Relaxed structures: P21/m HfSe3(001) on C2/c VS4(010)

4 cells of HfSe3(001) on 1 of VS4(010), with [1-10] along [001]; the film is strained by +3.8% and −4.2% in the plane and +0.9% along its normal. The learned potential PET-MAD placed the film on the substrate, for up to three pairs of terminations. DFT then relaxed up to 6 Å on each side of the interface, with the rest of the substrate held and the rest of the film rigid, and the same atoms of each slab alone.

The interface (24 Hf, 80 S, 72 Se and 20 V atoms), relaxed in r2SCAN+rVV10:
196
Lattice="6.7855 0 0 2.1139 11.7361 0 0 0 67.2" pbc="T T F"
S 5.298 2.982 7.388
S 6.991 8.772 7.385
S 3.531 0.153 8.313
S 7.663 5.459 8.26
S 4.626 6.288 8.272
S 8.77 11.602 8.31
S 3.785 3.264 8.708
S 1.725 8.481 8.693
V 5.37 1.592 9.315
V 5.855 4.298 9.284
V 6.439 7.452 9.277
V 6.928 10.159 9.311
S 0.645 2.616 9.875
S 4.871 9.132 9.878
S 3.575 0.407 10.321
S 7.725 5.721 10.265
S 4.579 6.037 10.278
S 8.726 11.342 10.317
S 5.928 2.925 11.21
S 6.38 8.82 11.206
S 2.566 2.897 12.538
S 2.941 8.839 12.538
S 0.173 0.39 13.433
S 5.334 11.346 13.433
S 4.316 5.708 13.456
S 1.19 6.028 13.456
S 4.046 2.608 13.891
S 8.247 9.128 13.891
V 1.981 1.586 14.434
V 3.526 10.15 14.434
V 2.469 4.282 14.457
V 3.038 7.454 14.457
S 7.19 3.26 15
S 5.103 8.476 15
S 0.133 0.16 15.435
S 5.373 11.576 15.435
S 4.277 5.478 15.458
S 1.23 6.258 15.458
S 1.884 2.971 16.352
S 3.623 8.765 16.352
S 5.277 2.971 17.754
S 7.015 8.765 17.754
S 7.669 5.478 18.648
S 4.623 6.258 18.648
S 3.526 0.16 18.671
S 8.766 11.576 18.671
S 3.797 3.26 19.106
S 1.71 8.476 19.106
V 5.862 4.282 19.649
V 6.431 7.454 19.649
V 5.374 1.586 19.672
V 6.918 10.15 19.672
S 0.653 2.608 20.215
S 4.854 9.128 20.215
S 3.566 0.39 20.673
S 7.709 5.708 20.651
S 4.583 6.028 20.651
S 8.726 11.346 20.673
S 5.958 2.897 21.568
S 6.334 8.839 21.568
S 2.566 2.897 22.969
S 2.941 8.839 22.969
S 0.173 0.39 23.863
S 4.316 5.708 23.886
S 1.19 6.028 23.886
S 5.334 11.346 23.863
S 4.046 2.608 24.322
S 8.247 9.128 24.322
V 1.981 1.586 24.865
V 2.469 4.282 24.888
V 3.038 7.454 24.888
V 3.526 10.15 24.865
S 7.19 3.26 25.43
S 5.103 8.476 25.43
S 0.133 0.16 25.866
S 4.277 5.478 25.889
S 1.23 6.258 25.889
S 5.373 11.576 25.866
S 1.884 2.971 26.783
S 3.623 8.765 26.783
S 5.304 2.958 28.119
S 6.996 8.816 28.109
S 7.681 5.508 28.996
S 4.613 6.262 28.993
S 3.527 0.196 29.082
S 8.778 11.584 29.094
S 3.814 3.271 29.464
S 1.695 8.503 29.46
V 5.876 4.309 29.992
V 6.417 7.465 29.982
V 5.385 1.601 30.062
V 6.912 10.176 30.051
S 0.678 2.637 30.589
S 4.828 9.14 30.572
S 7.706 5.741 31.007
S 4.581 6.037 31.004
S 3.569 0.424 31.093
S 8.716 11.351 31.104
S 5.96 2.959 31.91
S 6.331 8.822 31.889
Se 1.796 8.734 34.538
Se 4.161 2.832 34.628
Se 2.302 4.293 34.597
Se 6.374 5.786 34.569
Se 4.528 7.263 34.645
Se 4.066 11.651 34.575
Se 6.854 1.339 34.69
Se 6.759 10.229 34.765
Hf 4.352 5.04 36.237
Hf 2.13 2.1 36.251
Hf 6.596 7.967 36.253
Hf 2.068 10.891 36.279
Se 4.421 0.639 37.227
Se 6.643 3.574 37.211
Se 2.083 6.505 37.207
Se 4.316 9.431 37.22
Se 1.038 0.638 38.24
Se 3.249 3.573 38.219
Se 5.475 6.495 38.219
Se 7.709 9.427 38.236
Hf 5.534 2.1 39.19
Hf 0.973 5.034 39.19
Hf 3.198 7.968 39.19
Hf 5.423 10.902 39.19
Se 5.41 0.004 40.834
Se 3.434 1.273 40.832
Se 0.849 2.938 40.834
Se 5.659 4.207 40.832
Se 3.074 5.872 40.834
Se 7.884 7.141 40.832
Se 5.299 8.806 40.834
Se 3.323 10.075 40.832
Se 0.966 0.671 44.102
Se 5.777 1.939 44.115
Se 3.191 3.605 44.102
Se 1.217 4.873 44.115
Se 5.416 6.54 44.102
Se 3.442 7.808 44.115
Se 7.641 9.473 44.102
Se 5.667 10.742 44.115
Hf 1.092 2.77 45.755
Hf 3.316 5.704 45.755
Hf 5.541 8.638 45.755
Hf 7.766 11.572 45.755
Se 3.378 1.307 46.715
Se 5.603 4.241 46.715
Se 7.828 7.175 46.715
Se 3.267 10.109 46.715
Se 6.77 1.303 47.726
Se 2.209 4.237 47.726
Se 4.434 7.171 47.726
Se 6.659 10.105 47.726
Hf 4.49 2.772 48.688
Hf 6.715 5.706 48.688
Hf 2.154 8.64 48.688
Hf 4.379 11.574 48.688
Se 4.366 0.675 50.332
Se 2.39 1.945 50.33
Se 6.591 3.609 50.332
Se 4.615 4.879 50.33
Se 2.03 6.543 50.332
Se 6.84 7.813 50.33
Se 4.255 9.477 50.332
Se 2.279 10.747 50.33
Se 6.707 1.343 53.601
Se 4.733 2.611 53.614
Se 2.147 4.277 53.601
Se 6.958 5.545 53.614
Se 4.372 7.211 53.601
Se 2.398 8.479 53.614
Se 6.597 10.145 53.601
Se 4.622 11.413 53.614
Hf 4.608 0.508 55.253
Hf 6.833 3.442 55.253
Hf 2.272 6.376 55.253
Hf 4.497 9.31 55.253
Se 2.332 1.976 56.22
Se 4.557 4.91 56.22
Se 6.782 7.844 56.22
Se 2.221 10.778 56.22
Se 5.725 1.974 57.224
Se 1.164 4.908 57.224
Se 3.389 7.842 57.224
Se 5.614 10.776 57.224
Hf 1.215 0.509 58.202
Hf 3.44 3.443 58.202
Hf 5.665 6.377 58.202
Hf 7.89 9.311 58.202
Se 3.27 1.27 59.829
Se 1.384 2.689 59.825
Se 5.495 4.204 59.829
Se 3.609 5.623 59.825
Se 7.72 7.138 59.829
Se 5.834 8.558 59.825
Se 3.159 10.072 59.829
Se 8.058 11.492 59.825

The strained slab of P21/m HfSe3(001) alone (24 Hf and 72 Se atoms), relaxed in r2SCAN+rVV10:
96
Lattice="6.7855 0 0 2.1139 11.7361 0 0 0 38.4" pbc="T T F"
Se 6.883 1.36 6.604
Se 4.183 2.845 6.603
Se 2.323 4.294 6.604
Se 6.408 5.778 6.603
Se 4.548 7.228 6.604
Se 1.848 8.712 6.603
Se 6.772 10.162 6.604
Se 4.073 11.646 6.603
Hf 2.142 2.102 8.232
Hf 4.367 5.036 8.232
Hf 6.591 7.97 8.232
Hf 2.031 10.904 8.232
Se 4.422 0.635 9.199
Se 6.647 3.569 9.199
Se 2.086 6.503 9.199
Se 4.311 9.437 9.199
Se 1.029 0.634 10.209
Se 3.254 3.569 10.209
Se 5.479 6.503 10.209
Se 7.704 9.437 10.209
Hf 5.534 2.1 11.17
Hf 0.973 5.034 11.17
Hf 3.198 7.968 11.17
Hf 5.423 10.902 11.17
Se 5.41 0.003 12.814
Se 3.434 1.272 12.812
Se 0.849 2.937 12.814
Se 5.659 4.207 12.812
Se 3.074 5.871 12.814
Se 7.884 7.141 12.812
Se 5.299 8.805 12.814
Se 3.323 10.075 12.812
Se 0.966 0.671 16.083
Se 5.777 1.939 16.096
Se 3.191 3.605 16.083
Se 1.217 4.873 16.096
Se 5.416 6.539 16.083
Se 3.441 7.807 16.096
Se 7.64 9.473 16.083
Se 5.666 10.741 16.096
Hf 1.091 2.769 17.735
Hf 3.316 5.703 17.735
Hf 5.541 8.637 17.735
Hf 7.766 11.571 17.735
Se 3.378 1.306 18.695
Se 5.603 4.24 18.695
Se 7.827 7.174 18.695
Se 3.267 10.108 18.695
Se 6.769 1.302 19.706
Se 2.209 4.236 19.706
Se 4.434 7.17 19.706
Se 6.658 10.104 19.706
Hf 4.49 2.771 20.669
Hf 6.715 5.705 20.669
Hf 2.154 8.639 20.669
Hf 4.379 11.573 20.669
Se 4.365 0.675 22.312
Se 2.39 1.944 22.311
Se 6.59 3.609 22.312
Se 4.615 4.878 22.311
Se 2.03 6.543 22.312
Se 6.84 7.812 22.311
Se 4.255 9.477 22.312
Se 2.279 10.746 22.311
Se 6.707 1.343 25.581
Se 4.733 2.61 25.594
Se 2.147 4.277 25.581
Se 6.958 5.544 25.594
Se 4.371 7.211 25.581
Se 2.397 8.479 25.594
Se 6.596 10.145 25.581
Se 4.622 11.413 25.594
Hf 4.608 0.507 27.233
Hf 6.833 3.441 27.233
Hf 2.272 6.375 27.233
Hf 4.497 9.309 27.233
Se 2.332 1.975 28.201
Se 4.556 4.909 28.201
Se 6.781 7.843 28.201
Se 2.221 10.777 28.201
Se 5.725 1.973 29.204
Se 1.164 4.907 29.204
Se 3.389 7.841 29.204
Se 5.614 10.775 29.204
Hf 1.215 0.508 30.182
Hf 3.44 3.442 30.182
Hf 5.665 6.377 30.182
Hf 7.89 9.311 30.182
Se 3.27 1.269 31.809
Se 1.384 2.689 31.805
Se 5.495 4.204 31.809
Se 3.608 5.623 31.805
Se 7.72 7.137 31.809
Se 5.833 8.557 31.805
Se 3.159 10.072 31.809
Se 8.058 11.491 31.805
